Relaxed structures: R-3c LaAlO3(10-14) on I-42d CuInS2(110)

2 cells of LaAlO3(10-14) on 2 of CuInS2(110), with [20-2-1] along [1-10]; the film is strained by +3.8% and +2.9% in the plane and −1.3% along its normal. The learned potential PET-MAD placed the film on the substrate, for up to three pairs of terminations. DFT then relaxed up to 6 Å on each side of the interface, with the rest of the substrate held and the rest of the film rigid, and the same atoms of each slab alone.

The strained slab of R-3c LaAlO3(10-14) alone (28 Al, 28 La and 84 O atoms), relaxed in r2SCAN+rVV10:
140
Lattice="4.4591 6.3681 0 -9.0945 6.3681 0 0 0 32" pbc="T T F"
O -1.538 1.178 7.099
O -6.085 4.362 7.099
O -1.023 5.562 7.1
O -5.57 8.746 7.1
La -1.217 3.4 8.02
La -5.764 6.585 8.019
La 0.956 6.625 8.019
La -3.592 9.81 8.019
O 0.925 1.896 8.091
O 3.347 4.939 8.087
O -3.622 5.079 8.091
O -1.199 8.123 8.087
Al -0.306 0.351 8.155
Al -4.854 3.535 8.155
Al -2.221 6.44 8.155
Al -6.769 9.624 8.155
O -3.368 2.627 9.136
O 0.962 4.345 9.143
O -7.915 5.811 9.134
O -3.585 7.529 9.142
O -1.173 0.846 9.635
O -5.721 4.03 9.635
O -1.461 5.8 9.636
O -6.009 8.983 9.636
Al -2.352 1.788 10.721
La 1.003 1.807 10.727
O -1.12 3.304 10.692
Al -6.899 4.972 10.721
La -3.544 4.991 10.727
Al -0.176 5.008 10.72
La 3.239 4.984 10.728
O -5.667 6.488 10.691
O 0.828 6.687 10.699
Al -4.723 8.193 10.72
La -1.307 8.167 10.728
O -3.72 9.871 10.699
O -3.481 2.732 11.977
O 1.093 4.267 11.98
O -8.028 5.916 11.976
O -3.454 7.452 11.98
O -1.318 5.635 12.105
O 3.088 7.305 12.107
O -5.865 8.819 12.105
O -1.459 10.489 12.107
Al -0.106 0.212 13.364
O 0.852 1.91 13.367
Al -4.653 3.396 13.364
La -1.262 3.392 13.364
Al 2.122 3.396 13.364
O 3.393 4.883 13.359
O -3.695 5.094 13.367
La -5.809 6.576 13.364
Al -2.425 6.58 13.364
La 0.959 6.585 13.365
O -1.155 8.067 13.359
La -3.588 9.769 13.365
O -1.28 5.629 14.588
O 3.061 7.322 14.591
O -5.828 8.813 14.588
O -1.486 10.506 14.591
O -3.518 2.76 14.772
O 1.145 4.248 14.774
O -8.065 5.944 14.772
O -3.402 7.432 14.774
Al -2.377 1.81 15.998
La 1.007 1.815 16
O -1.106 3.297 15.993
Al -6.924 4.994 15.998
La -3.54 4.999 16
Al -0.146 4.994 15.998
La 3.245 4.99 15.999
O -5.654 6.481 15.993
O 0.812 6.692 16.001
Al -4.693 8.178 15.998
La -1.302 8.174 15.999
O -3.735 9.876 16.001
O -1.438 5.736 17.225
O 3.227 7.228 17.222
O -5.985 8.92 17.225
O -1.32 10.412 17.222
O -3.354 2.662 17.409
O 0.99 4.359 17.406
O -7.901 5.846 17.409
O -3.558 7.543 17.406
Al -0.098 0.224 18.633
O 0.861 1.922 18.636
Al -4.645 3.408 18.633
La -1.254 3.404 18.633
Al 2.131 3.408 18.633
O 3.401 4.895 18.627
O -3.686 5.106 18.636
La -5.801 6.588 18.633
Al -2.417 6.593 18.633
La 0.967 6.597 18.634
O -1.146 8.079 18.627
La -3.58 9.781 18.634
O -3.382 2.679 19.883
O 1.02 4.35 19.884
O -7.929 5.863 19.883
O -3.527 7.534 19.884
O -1.387 5.718 20.007
O 3.186 7.254 20.008
O -5.934 8.902 20.007
O -1.361 10.438 20.008
Al -2.394 1.829 21.27
La 1.021 1.824 21.267
O -1.113 3.298 21.286
Al -6.942 5.013 21.27
La -3.526 5.008 21.267
Al -0.118 4.981 21.27
La 3.252 5.008 21.266
O -5.66 6.482 21.286
O 0.821 6.686 21.292
Al -4.665 8.165 21.27
La -1.295 8.192 21.266
O -3.726 9.87 21.292
O -3.562 2.779 22.356
O 1.172 4.204 22.355
O -8.11 5.963 22.356
O -3.375 7.388 22.355
O -1.386 0.974 22.84
O -5.933 4.158 22.84
O -1.267 5.633 22.846
O -5.814 8.817 22.846
Al -4.443 3.266 23.835
Al 1.935 3.544 23.835
Al -8.99 6.45 23.835
Al -2.612 6.728 23.835
O 0.883 1.873 23.902
O 3.35 4.894 23.899
O -3.664 5.057 23.902
O -1.198 8.078 23.899
La -1.243 3.35 23.966
La -5.79 6.534 23.966
La 0.917 6.583 23.965
La -3.63 9.767 23.965
O -3.202 2.445 24.898
O 0.738 4.431 24.894
O -7.75 5.629 24.898
O -3.81 7.615 24.894
